Relaxed structures from a DFT study of the reaction Si-O + H2 → Si-H + H-O of one molecule with one Si-O bond in porous organosilicate glass (SiCOH) with two methyl groups to three Si (modelled as Si27C18O45H54)

They can include metastable forms, forms that only their symmetry keeps from distorting, and reference structures, such as a clean host or a free molecule. Many lattices were held, and may come from another functional. Learned potentials proposed many of the starting structures, and made any amorphous part.

A cell of the film with the gas or its products, at a minimum along the reaction's path (18 C, 56 H, 45 O and 27 Si atoms), relaxed in r2SCAN+rVV10:
146
Lattice="13.2797 -0.2623 0.3669 -0.2554 13.3476 0.0317 0.3638 0.0324 12.6453" pbc="T T T"
O 5.988 4.676 0.207
O 5.016 8.953 0.326
O 6.703 10.953 0.287
O 8.272 3.375 0.376
O 10.764 12.461 0.42
O 3.395 0.411 0.637
O 10.236 1.632 0.602
O 4.148 6.507 0.561
Si 3.694 8.055 0.581
Si 11.955 4.866 0.885
O 11.624 8.57 1.019
Si 7.311 12.17 1.131
Si 12.172 12.406 1.246
H 1.432 2.578 1.297
Si 9.541 2.921 1.278
O 6.076 2.357 1.411
O 10.608 4.108 1.378
H 0.582 6.188 1.626
H 2.969 3.316 1.749
O 6.124 13.101 1.723
H 12.64 1.396 1.836
C 2.231 2.561 2.044
O 3.048 8.364 2.017
O 0.556 9.133 1.998
O 12.261 10.971 1.984
Si 3.045 0.92 2.137
Si 12.312 9.381 2.231
C 12.952 5.414 2.329
C 12.481 0.465 2.389
Si 5.967 1.127 2.443
O 8.169 11.564 2.357
O 9.061 2.566 2.776
H 11.515 0.548 2.895
H 13.256 4.557 2.937
Si 1.899 9.079 2.909
O 4.453 1.024 2.967
H 1.81 2.858 3.01
H 12.386 6.106 2.961
H 5.654 10.222 3.026
H 4.927 10.383 3.013
O 1.904 13.161 2.953
H 13.268 0.352 3.135
O 2.396 10.589 3.242
O 11.529 9.051 3.611
O 6.919 1.368 3.728
O 9.268 0.172 3.876
Si 8.631 11.93 3.872
Si 8.516 1.616 3.967
Si 2.03 11.954 4.039
H 1.287 7.114 4.249
O 9.97 11.091 4.189
C 1.619 8.135 4.461
O 0.572 11.787 4.72
H 8.785 8.253 4.79
Si 10.704 9.778 4.808
H 4.316 12.241 4.839
H 11.561 -0.068 4.939
H 6.442 12.187 4.959
H 2.538 8.079 5.054
H 0.849 8.624 5.069
H 7.014 10.519 5.099
C 7.327 11.566 5.122
C 3.327 12.296 5.3
C 9.512 8.585 5.538
C 8.8 2.388 5.602
H 3.473 -0.052 5.699
H 8.297 3.356 5.684
H 9.87 2.541 5.77
C 11.967 -0.157 5.946
H 10.035 7.699 5.911
O 11.724 10.307 5.963
H 12.605 0.714 6.138
H 3.282 11.56 6.111
H 7.705 11.783 6.129
Si 12.66 11.623 6.179
H 8.422 1.741 6.4
H 8.967 9.03 6.376
H 11.136 -0.118 6.657
H 1.726 1.24 7.266
O 0.014 11.809 7.314
H 2.954 3.999 8.009
H 2.827 0.116 8.088
H 11.355 2.889 8.111
H 6.028 0.64 8.247
C 1.884 0.661 8.184
H 9.944 1.835 8.261
H 6.897 2.177 8.398
H 0.271 4.623 8.518
H 4.434 4.829 8.498
Si 0.219 12.866 8.534
C 10.701 2.384 8.828
C 3.411 4.59 8.809
H 1.222 9.312 8.846
C 6.641 1.249 8.919
H 2.858 5.53 8.89
O 12.37 0.096 9.034
H 1.994 1.358 9.02
H 2.419 8.016 9.035
H 7.572 0.709 9.125
H 2.908 9.712 9.181
H 10.181 3.147 9.417
C 2.109 8.998 9.408
H 0.507 5.847 9.783
Si 11.627 1.231 9.922
C 13.255 4.661 9.895
H 12.186 4.899 9.881
O 0.472 12 9.884
H 6.362 5.794 9.968
H 5.087 9.762 9.973
H 6.112 11.212 9.994
H 11.178 7.776 10.077
O 4.331 2.325 10.233
H 5.141 7.067 10.156
H 6.831 9.612 10.232
Si 3.405 3.65 10.398
Si 5.762 1.597 10.494
C 5.954 10.229 10.45
C 5.898 6.48 10.685
O 12.75 1.999 10.816
O 1.896 3.193 10.786
Si 0.321 3.608 10.779
H 11.36 9.403 10.756
O 10.559 0.489 10.903
H 6.673 7.167 11.039
C 11.093 8.367 10.994
O 2.714 12.63 11.092
Si 1.741 8.947 11.214
O 5.447 0.197 11.264
H 10.047 8.356 11.315
Si 1.245 11.973 11.299
O 6.718 2.533 11.422
O 0.471 7.981 11.496
O 4.008 4.537 11.615
O 1.376 10.433 11.773
O 3.018 8.36 12.017
Si 5.178 5.551 12.108
Si 3.967 12.855 12.097
Si 12.184 7.71 12.317
Si 5.709 10.407 12.267
O 0.466 12.804 12.436
Si 10.354 0.258 12.487
O 13.196 3.867 12.627
O 11.824 6.156 12.624
O 4.469 11.409 12.614
Si 7.039 3.252 12.835
O 8.586 13.115 12.8

A cell of the film with the gas or its products, at a minimum along the reaction's path (18 C, 56 H, 45 O and 27 Si atoms), relaxed in r2SCAN+rVV10:
146
Lattice="13.2797 -0.2623 0.3669 -0.2554 13.3476 0.0317 0.3638 0.0324 12.6453" pbc="T T T"
Si 6.599 3.305 0.303
O 10.078 1.584 0.428
O 3.32 0.484 0.542
O 8.19 3.413 0.552
O 4.134 6.529 0.622
Si 3.662 8.069 0.726
O 4.98 9.008 0.651
O 6.652 11.006 0.74
Si 11.935 4.68 0.995
Si 12.03 12.356 1.04
Si 7.38 12.392 1.102
O 11.634 8.342 1.204
Si 9.475 2.788 1.31
H 1.291 2.519 1.409
O 10.593 3.921 1.506
O 6.529 0.117 1.564
O 5.896 2.664 1.613
H 12.463 1.329 1.732
H 0.577 5.977 1.741
H 2.834 3.286 1.788
O 11.969 10.908 1.756
H 8.233 9.074 1.856
H 8.878 8.745 2.032
Si 2.987 0.876 2.081
C 2.137 2.501 2.102
O 2.886 8.262 2.118
O 0.518 9.38 2.082
C 12.305 0.37 2.235
Si 12.222 9.406 2.265
O 8.461 12.138 2.275
C 12.935 5.223 2.438
Si 5.909 1.299 2.479
H 11.34 0.422 2.749
O 9.053 2.22 2.757
O 1.877 13.048 2.831
O 4.401 0.948 2.907
H 13.095 0.221 2.975
H 12.367 5.934 3.048
Si 1.823 9.106 3.007
H 1.773 2.752 3.103
H 13.215 4.373 3.068
O 2.511 10.532 3.389
O 11.458 9.177 3.672
O 6.778 1.478 3.83
Si 8.518 12.012 3.902
Si 2.005 11.941 4.021
Si 8.38 1.65 4.118
H 6.859 10.221 4.184
H 6.092 11.809 4.183
H 0.971 7.178 4.266
O 9.818 11.15 4.299
O 8.986 0.177 4.455
C 1.388 8.157 4.521
C 6.965 11.252 4.538
O 0.5 11.72 4.592
H 11.638 0.019 4.878
H 8.787 8.232 4.884
Si 10.62 9.862 4.883
H 4.182 12.501 5.017
H 2.271 7.997 5.148
H 0.643 8.702 5.111
H 8.242 3.778 5.307
C 3.146 12.479 5.36
C 8.668 2.793 5.52
C 9.492 8.617 5.627
H 6.933 11.244 5.633
H 3.153 0.138 5.679
H 9.739 2.918 5.704
C 12.061 -0.063 5.879
H 12.746 0.779 6.033
H 10.064 7.77 6.018
O 11.645 10.414 6.022
Si 12.673 11.674 6.127
H 3.072 11.794 6.211
H 8.207 2.41 6.435
H 8.919 9.046 6.454
H 11.243 0.033 6.597
O 0.133 11.869 7.212
H 1.794 1.344 7.415
H 10.186 1.901 7.936
H 11.672 2.856 7.872
H 2.961 3.861 8.051
H 2.895 0.173 8.167
C 1.937 0.688 8.281
H 6.16 0.806 8.296
C 10.925 2.428 8.547
H 4.408 4.758 8.517
Si 0.283 12.852 8.498
H 6.98 2.345 8.618
H 0.294 4.711 8.647
C 3.389 4.505 8.827
H 2.807 5.431 8.853
H 1.137 9.008 8.93
O 12.415 0.049 8.99
C 6.724 1.37 9.045
H 10.408 3.249 9.054
H 2.005 1.311 9.178
H 2.346 7.734 9.177
H 2.829 9.436 9.195
H 7.66 0.838 9.251
C 2.039 8.737 9.49
Si 11.665 1.26 9.759
O 0.506 11.915 9.806
H 6.161 5.962 9.899
C 13.269 4.692 10.037
H 12.204 4.942 10.025
H 0.529 5.853 9.988
H 4.898 7.174 10.179
H 11.388 7.701 10.18
H 5.32 9.802 10.244
O 4.351 2.333 10.344
H 6.363 11.234 10.367
Si 3.388 3.633 10.455
O 10.453 0.626 10.646
Si 5.769 1.58 10.599
O 12.744 1.977 10.746
C 5.708 6.613 10.654
H 7.033 9.625 10.665
O 1.887 3.148 10.844
Si 0.31 3.553 10.831
C 6.148 10.252 10.802
H 11.526 9.296 10.942
H 6.473 7.325 10.975
C 11.245 8.251 11.116
O 2.718 12.46 11.099
O 5.41 0.121 11.227
Si 1.732 8.825 11.305
Si 1.22 11.862 11.252
H 10.181 8.23 11.368
O 6.677 2.426 11.648
O 3.945 4.586 11.647
O 1.256 10.32 11.729
O 0.559 7.792 11.751
Si 5.113 5.626 12.093
O 3.093 8.45 12.096
Si 3.936 12.821 12.105
Si 10.262 0.264 12.206
O 0.435 12.72 12.365
O 8.515 13.009 12.449
Si 12.244 7.534 12.481
Si 5.732 10.446 12.585
O 13.153 3.683 12.711
O 6.368 4.812 12.721
O 11.827 5.984 12.738
O 11.099 12.523 12.702
O 4.467 11.457 12.787

A cell of the film with the gas or its products, at a minimum along the reaction's path (18 C, 56 H, 45 O and 27 Si atoms), relaxed in r2SCAN+rVV10:
146
Lattice="13.2797 -0.2623 0.3669 -0.2554 13.3476 0.0317 0.3638 0.0324 12.6453" pbc="T T T"
O 8.342 3.353 0.307
O 4.365 6.606 0.258
Si 3.396 7.887 0.364
O 3.75 11.754 0.434
O 4.304 9.218 0.594
O 6.251 10.99 0.573
O 10.038 1.37 0.684
Si 12.218 4.679 0.841
O 10.56 12.185 0.759
O 10.8 3.899 0.854
O 3.164 0.86 1.006
Si 12.17 12.081 1.013
H 12.678 1.15 1.063
Si 9.632 2.857 1.144
Si 7.124 12.198 1.175
H 0.845 0.604 1.294
O 6.048 2.631 1.355
O 12.432 8.24 1.371
O 2.407 7.704 1.625
O 6.414 0.047 1.655
C 13.036 0.315 1.673
H 1.715 3.367 1.698
H 3.401 3.877 1.818
O 12.493 10.826 1.974
H 0.539 5.726 2.133
C 2.616 3.297 2.317
Si 6.071 1.426 2.431
O 7.959 11.628 2.428
Si 3.124 1.546 2.489
C 12.825 5.007 2.54
Si 12.618 9.326 2.545
H 12.698 0.46 2.703
O 9.347 2.81 2.738
H 2.161 11.739 2.663
H 3.856 9.783 2.76
O 0.785 9.37 2.852
O 4.623 1.362 3.121
H 12.895 4.085 3.125
H 12.151 5.697 3.059
Si 2.098 8.437 3.06
H 2.41 3.761 3.286
O 2.144 0.725 3.486
O 3.387 9.346 3.483
O 7.134 1.693 3.614
O 9.368 0.307 3.656
O 11.467 9.086 3.658
Si 8.623 12.099 3.835
Si 8.742 1.8 3.86
Si 1.912 12.471 3.918
O 9.925 11.185 4.088
H 0.891 6.674 4.295
C 1.824 7.23 4.418
O 0.421 12.086 4.436
H 2.65 6.514 4.479
Si 10.657 9.916 4.797
H 11.442 0.183 4.918
H 8.731 8.399 4.908
H 3.812 11.301 4.953
H 6.537 12.589 5.049
C 7.397 11.93 5.205
C 3.192 12.159 5.227
H 7.02 10.904 5.267
H 1.773 7.769 5.37
H 3.836 13.035 5.35
C 9.077 2.456 5.539
C 9.462 8.79 5.622
H 10.152 2.532 5.724
H 8.634 3.449 5.664
C 11.897 0.062 5.905
O 11.694 10.526 5.89
Si 12.626 11.852 6.014
H 12.539 0.932 6.089
H 9.987 7.938 6.067
H 2.72 11.928 6.187
H 7.842 12.184 6.174
H 8.651 1.795 6.3
H 8.922 9.304 6.422
H 11.1 0.071 6.656
H 1.49 1.593 6.988
O 0.138 12.005 7.065
H 2.841 0.587 7.528
C 1.868 0.99 7.821
H 2.944 4.014 7.813
H 4.415 4.901 8.226
Si 0.438 12.996 8.312
H 11.296 2.759 8.409
H 7.102 1.425 8.515
H 0.259 4.433 8.538
H 1.441 9.433 8.451
H 6.044 0.011 8.63
H 9.965 1.611 8.611
C 3.424 4.615 8.592
H 1.92 7.739 8.632
H 2.027 1.645 8.682
H 2.839 5.53 8.723
H 3.138 9.02 8.731
C 2.109 8.755 8.993
O 12.555 0.01 9.143
C 10.727 2.187 9.147
C 6.693 0.68 9.204
O 1.078 12.061 9.473
H 7.528 0.098 9.609
H 6.432 5.868 9.601
H 10.204 2.893 9.802
H 0.517 5.685 9.772
H 5.2 7.122 9.839
O 4.562 2.407 9.932
C 13.297 4.47 9.93
H 12.22 4.659 9.988
Si 11.786 1.04 10.127
Si 3.557 3.662 10.165
H 4.355 10.504 10.25
C 5.99 6.549 10.336
H 5.867 11.418 10.371
H 5.898 9.653 10.457
Si 5.773 1.52 10.554
O 2.106 3.082 10.619
H 6.774 7.245 10.652
C 5.329 10.542 10.746
Si 0.532 3.458 10.8
Si 1.802 8.882 10.802
H 10.589 8.032 10.945
O 12.909 1.842 11.008
O 10.802 0.161 11.084
O 0.323 8.317 11.127
Si 1.311 11.897 11.055
O 1.926 10.423 11.324
O 6.81 2.472 11.372
O 4.162 4.583 11.363
O 5.143 0.445 11.592
O 2.924 8.034 11.627
O 2.362 13.016 11.558
Si 5.336 5.627 11.792
C 10.828 8.398 11.948
H 10.886 9.491 11.903
O 13.19 11.812 12.194
O 0.357 4.034 12.309
O 6.547 4.822 12.518
Si 12.416 7.697 12.548
Si 3.656 13.227 12.501
Si 10.282 -0.031 12.599
H 10.003 8.131 12.616
Si 5.167 10.651 12.577
Si 7.116 3.329 12.708
O 12.341 6.081 12.654
O 8.486 12.806 12.67

A cell of the film after the reaction (18 C, 56 H, 45 O and 27 Si atoms), relaxed in r2SCAN+rVV10:
146
Lattice="13.2797 -0.2623 0.3669 -0.2554 13.3476 0.0317 0.3638 0.0324 12.6453" pbc="T T T"
O 4.444 6.74 0.148
Si 3.427 7.975 0.324
O 3.858 11.873 0.408
O 9.994 1.451 0.46
O 6.326 11.011 0.518
O 4.294 9.316 0.649
O 10.876 3.963 0.663
O 10.67 12.32 0.721
O 3.019 0.879 0.81
O 12.438 6.082 0.795
Si 9.676 2.943 0.967
Si 7.257 12.213 1.048
Si 12.342 4.506 1.136
O 6.093 2.704 1.167
O 11.979 8.65 1.218
Si 12.195 12.345 1.299
H 12.907 1.367 1.412
O 6.623 0.14 1.465
O 2.425 7.682 1.55
H 1.733 3.382 1.738
H 3.433 3.844 1.771
C 12.689 0.587 2.15
Si 6.151 1.482 2.224
O 12.424 11.052 2.237
Si 3.146 1.49 2.323
C 2.668 3.255 2.288
O 8.069 11.677 2.333
H 0.219 0.831 2.514
Si 12.443 9.466 2.527
O 9.422 2.874 2.567
O 0.644 9.29 2.599
H 2.079 11.617 2.579
H 11.758 0.851 2.661
O 4.685 1.28 2.839
C 12.598 4.241 2.935
H 0.293 4.883 2.88
Si 1.937 8.379 2.949
H 3.709 9.735 2.87
H 12.544 3.181 3.2
H 2.546 3.66 3.297
O 2.245 0.631 3.366
O 7.161 1.825 3.439
H 11.823 4.774 3.497
O 3.161 9.292 3.531
O 9.385 0.408 3.554
Si 8.769 1.911 3.706
O 11.398 9.155 3.726
Si 8.638 12.203 3.764
Si 2.028 12.386 3.835
H 0.532 6.704 4.078
O 9.924 11.311 4.141
C 1.513 7.153 4.25
H 2.26 6.357 4.312
H 4.392 12.013 4.339
O 0.637 12.047 4.592
H 11.637 0.228 4.842
Si 10.645 10.042 4.862
C 3.482 12.101 4.941
H 6.527 12.79 4.901
H 8.687 8.579 5.074
H 6.927 11.084 5.142
C 7.351 12.092 5.081
H 1.48 7.663 5.219
C 9.103 2.597 5.374
H 8.693 3.606 5.479
H 3.37 11.179 5.517
H 10.18 2.64 5.564
H 3.617 12.947 5.624
C 12.1 0.166 5.83
C 9.438 8.985 5.759
H 12.787 1.013 5.94
O 11.74 10.641 5.898
H 8.652 1.963 6.145
Si 12.739 11.912 6.059
H 7.781 12.333 6.06
H 9.948 8.144 6.237
H 8.921 9.551 6.54
H 11.316 0.271 6.587
H 2.113 1.282 7.158
O 0.109 12.047 7.179
H 2.845 4.01 7.801
H 3.082 -0.008 7.889
C 2.228 0.658 8.051
H 4.298 4.96 8.13
H 7.059 1.454 8.362
Si 0.453 13.025 8.421
C 3.334 4.649 8.543
H 5.972 0.071 8.565
H 11.272 3.097 8.63
H 1.04 9.473 8.607
H 10.01 1.86 8.686
H 2.721 5.546 8.674
H 1.83 7.89 8.688
H 2.8 9.368 8.745
H 0.178 4.654 8.807
H 2.468 1.301 8.901
O 12.707 0.392 8.998
C 6.664 0.738 9.09
C 1.859 8.915 9.073
C 10.741 2.407 9.291
H 6.385 5.921 9.447
H 7.501 0.143 9.47
H 5.194 7.211 9.703
O 0.655 12.073 9.722
O 4.599 2.517 9.884
H 10.182 2.996 10.027
Si 11.87 1.209 10.119
Si 3.56 3.741 10.132
H 0.587 5.816 10.085
C 13.32 4.63 10.233
C 5.987 6.628 10.183
H 4.303 10.494 10.298
H 5.814 11.417 10.326
H 12.256 4.835 10.394
H 5.856 9.654 10.447
Si 5.828 1.627 10.463
H 6.801 7.308 10.455
O 2.149 3.121 10.653
C 5.299 10.547 10.746
Si 1.69 8.932 10.904
O 10.96 0.144 10.962
Si 0.601 3.516 10.965
O 12.936 1.941 11.12
H 10.845 6.672 11.053
O 6.915 2.592 11.199
Si 1.287 11.99 11.198
O 2.613 12.925 11.242
O 4.166 4.709 11.289
O 0.332 8.16 11.319
H 10.555 8.384 11.407
O 1.679 10.45 11.502
O 5.249 0.595 11.573
O 2.973 8.184 11.582
Si 5.363 5.743 11.674
C 10.814 7.419 11.853
O 0.265 12.532 12.298
O 6.582 4.929 12.375
Si 3.728 13.282 12.359
Si 10.375 0 12.461
Si 7.174 3.445 12.549
O 0.519 3.977 12.526
H 10.014 7.136 12.544
O 8.621 12.724 12.501
Si 5.212 10.704 12.579
Si 12.423 7.526 12.733
O 8.757 3.549 12.819

A cell of the film after the gas was taken out (18 C, 54 H, 45 O and 27 Si atoms), relaxed in r2SCAN+rVV10:
144
Lattice="13.2797 -0.2623 0.3669 -0.2554 13.3476 0.0317 0.3638 0.0324 12.6453" pbc="T T T"
Si 6.641 3.311 0.292
O 10.118 1.586 0.416
O 3.353 0.495 0.536
O 8.232 3.414 0.541
O 4.177 6.535 0.605
Si 3.691 8.07 0.708
O 5.002 9.019 0.65
O 6.684 11.013 0.723
Si 11.98 4.683 0.977
Si 12.061 12.356 1.033
Si 7.42 12.393 1.085
O 11.646 8.356 1.161
Si 9.519 2.791 1.298
H 1.323 2.516 1.422
O 10.639 3.922 1.489
O 6.575 0.121 1.557
O 5.934 2.666 1.598
H 12.494 1.33 1.726
H 0.618 5.99 1.719
H 2.864 3.289 1.801
O 11.99 10.911 1.751
Si 3.027 0.878 2.079
C 2.171 2.499 2.113
O 2.897 8.251 2.091
O 0.529 9.365 2.063
C 12.34 0.37 2.229
Si 12.235 9.401 2.241
O 8.508 12.132 2.25
C 12.979 5.231 2.419
Si 5.951 1.304 2.468
H 11.377 0.421 2.747
O 9.1 2.228 2.747
O 1.92 13.044 2.824
O 4.445 0.949 2.898
H 13.133 0.221 2.965
H 13.263 4.384 3.05
H 12.408 5.941 3.029
Si 1.836 9.094 2.985
H 1.808 2.742 3.116
O 2.525 10.519 3.365
O 11.469 9.163 3.645
O 6.821 1.49 3.818
Si 8.553 12.013 3.878
Si 2.038 11.93 4.008
Si 8.424 1.653 4.105
H 6.882 10.233 4.141
H 6.125 11.825 4.143
H 1.004 7.16 4.25
O 9.842 11.14 4.283
O 9.025 0.176 4.431
C 1.408 8.145 4.502
C 6.992 11.261 4.501
O 0.534 11.723 4.585
H 11.659 0.008 4.872
H 8.826 8.208 4.87
Si 10.647 9.852 4.865
H 4.226 12.462 4.993
H 2.292 8 5.131
H 0.655 8.684 5.087
H 8.29 3.773 5.307
C 3.192 12.447 5.344
C 8.717 2.787 5.512
C 9.518 8.612 5.616
H 6.954 11.25 5.595
H 3.211 0.105 5.672
H 9.788 2.911 5.694
C 12.084 -0.074 5.872
H 12.767 0.771 6.025
H 10.091 7.776 6.028
O 11.68 10.403 5.997
Si 12.701 11.666 6.116
H 3.119 11.756 6.19
H 8.259 2.399 6.426
H 8.932 9.05 6.429
H 11.268 0.021 6.592
O 0.154 11.857 7.205
H 1.85 1.318 7.386
H 10.223 1.91 7.932
H 11.708 2.867 7.861
H 3.006 3.878 8.033
H 2.936 0.14 8.15
C 1.984 0.668 8.258
H 6.22 0.782 8.297
C 10.965 2.437 8.54
H 4.454 4.773 8.499
Si 0.318 12.848 8.485
H 7.035 2.326 8.605
H 0.35 4.717 8.632
C 3.436 4.519 8.81
H 2.855 5.444 8.842
H 1.164 9.015 8.913
O 12.458 0.058 8.973
C 6.778 1.356 9.043
H 2.059 1.297 9.15
H 10.45 3.257 9.051
H 2.384 7.75 9.152
H 2.854 9.456 9.174
H 7.713 0.828 9.262
C 2.069 8.749 9.469
Si 11.71 1.267 9.747
O 0.537 11.92 9.801
H 6.213 5.978 9.885
C 13.316 4.695 10.02
H 12.249 4.937 10
H 0.567 5.86 9.974
H 11.446 7.664 10.14
H 4.964 7.202 10.181
H 5.339 9.8 10.24
O 4.399 2.339 10.317
Si 3.438 3.641 10.435
H 6.373 11.238 10.36
O 10.498 0.631 10.633
Si 5.813 1.584 10.588
C 5.768 6.625 10.648
O 12.793 1.981 10.731
H 7.054 9.633 10.656
O 1.937 3.156 10.826
Si 0.359 3.558 10.815
C 6.165 10.255 10.795
H 11.564 9.271 10.879
H 6.541 7.326 10.977
C 11.288 8.227 11.065
O 2.751 12.474 11.091
O 5.445 0.131 11.225
Si 1.256 11.868 11.244
H 10.221 8.201 11.303
Si 1.769 8.83 11.285
O 6.716 2.438 11.633
O 4.001 4.591 11.626
O 0.596 7.8 11.734
O 1.301 10.325 11.718
Si 5.163 5.634 12.08
O 3.132 8.446 12.068
Si 3.968 12.832 12.099
Si 10.301 0.268 12.192
O 0.47 12.718 12.362
O 8.552 13.016 12.431
Si 12.277 7.534 12.451
Si 5.758 10.453 12.58
O 13.202 3.688 12.695
O 6.416 4.822 12.718
O 11.869 5.984 12.717
O 11.136 12.525 12.689
O 4.496 11.467 12.783

A cell of the film with the gas or its products, at a minimum along the reaction's path (18 C, 56 H, 45 O and 27 Si atoms), relaxed in r2SCAN+rVV10:
146
Lattice="12.8993 0.5674 -0.1927 0.5635 13.8189 0.6323 -0.2116 0.6282 13.1266" pbc="T T T"
H 8.229 2.726 0.129
Si 7.637 0.363 0.209
O 0.856 2.837 0.533
O 10.263 6.667 0.554
H 4.062 0.579 0.711
C 7.695 2.086 0.839
O 1.085 12.305 0.888
H 6.699 2.504 1.006
O 7.135 10.681 0.965
O 9.666 13.475 0.984
O 2.072 5.955 1.34
O 11.044 11.325 1.554
H 4.343 11.795 1.613
O 7.128 13.266 1.657
H 8.243 2.123 1.787
O 0.789 0.585 1.86
Si 0.505 2.164 1.952
O 12.485 6.614 1.979
O 11.853 3.043 2.138
Si 10.857 6.624 2.068
Si 6.745 11.746 2.127
Si 10.641 12.811 2.087
O 11.986 13.683 2.238
H 1.066 8.771 2.264
Si 0.704 12.918 2.341
C 4.954 11.646 2.51
Si 1.126 6.358 2.602
O 10.4 5.202 2.738
H 10.627 8.981 2.72
H 4.709 10.665 2.929
H 9.133 8.085 3.028
O 1.445 2.802 3.114
C 10.225 8.025 3.071
C 1.34 8.111 3.094
H 4.678 12.408 3.248
Si 11.17 3.92 3.332
H 2.374 8.322 3.38
O 7.643 11.38 3.439
H 2.363 11.549 3.519
O 9.913 12.742 3.525
H 7.127 2.777 3.622
H 0.742 10.86 3.641
C 1.308 11.796 3.661
O 1.527 5.371 3.837
H 0.699 8.354 3.947
H 5.538 2.111 4.037
O 10.123 3.012 4.148
H 10.514 7.897 4.12
Si 1.101 3.882 4.288
O 12.382 4.389 4.325
C 6.513 2.399 4.443
Si 8.651 12.197 4.42
H 12.515 1.171 4.675
H 1.187 12.244 4.651
H 11.786 13.863 4.84
O 7.826 13.466 5.016
H 6.349 3.227 5.142
H 2.273 0.47 5.289
Si 7.318 0.985 5.304
H 9.79 10.237 5.349
Si 10.306 1.966 5.399
O 1.871 3.509 5.64
C 12.146 14.519 5.637
O 8.875 1.276 5.654
C 9.288 11.117 5.76
H 3.805 1.059 5.962
C 2.757 0.85 6.196
H 8.478 10.778 6.412
H 10.01 11.665 6.375
H 12.38 13.912 6.517
O 6.57 0.707 6.723
O 10.679 2.814 6.73
Si 1.897 2.358 6.801
H 12.189 5.509 6.847
O 0.367 1.99 7.199
H 3.3 13.876 7.584
Si 11.937 3.221 7.672
H 7.717 3.492 7.846
C 12.078 5.047 7.833
O 2.608 3.034 8.092
Si 6.479 1.397 8.193
O 5.047 2.15 8.309
H 11.186 5.472 8.304
H 8.817 2.219 8.368
C 7.814 2.626 8.511
H 12.516 12.184 8.453
H 0.046 4.749 8.637
H 10.805 12.27 8.926
O 11.681 2.511 9.116
Si 3.769 2.672 9.162
C 11.819 12.571 9.205
H 11.869 13.664 9.193
H 7.734 2.983 9.545
H 4.479 4.991 9.495
O 7.086 14.006 9.909
O 3.233 1.461 10.111
C 4.188 4.164 10.152
H 9.548 5.829 10.231
H 9.782 14.372 10.395
Si 12.016 2.625 10.695
H 3.327 4.489 10.746
H 5.022 3.97 10.835
O 12.505 10.286 10.755
Si 12.294 11.908 10.846
H 8.561 7.124 10.925
H 9.884 13.833 10.896
H 7.384 9.264 10.961
O 0.061 3.385 11.101
C 9.197 6.269 11.17
H 3.706 7.247 11.234
O -0.027 0.769 11.348
H 9.832 3.536 11.335
O 11.418 8.005 11.505
Si 6.934 13.622 11.458
H 9.916 1.785 11.595
O 0.79 11.999 11.553
C 10.472 2.721 11.688
H 8.577 5.528 11.684
O 7.666 12.21 11.713
O 7.035 0.972 11.752
H 5.851 9.648 11.754
Si 12.414 9.197 11.95
C 6.915 9.467 11.929
O 5.378 13.481 11.878
O 11.163 12.165 12.018
O 1.318 5.475 12.108
Si 4.071 14.426 12.1
Si 10.599 6.796 12.232
C 3.647 7.107 12.317
O 2.852 13.388 12.344
Si 0.19 4.353 12.388
O 11.65 5.584 12.503
O 0.98 8.072 12.489
Si 1.258 13.24 12.472
H 4.3 6.273 12.588
H 7.016 8.576 12.556
Si 7.695 10.928 12.716
H 4.56 2.412 12.755
H 10.674 2.885 12.753
H 4.032 8.011 12.799
C 3.701 1.749 12.899
Si 1.925 6.797 12.856
H 2.81 2.377 13.004
O 9.256 10.61 13.042
O 11.8 9.951 13.267
Si 10.742 11.19 13.255
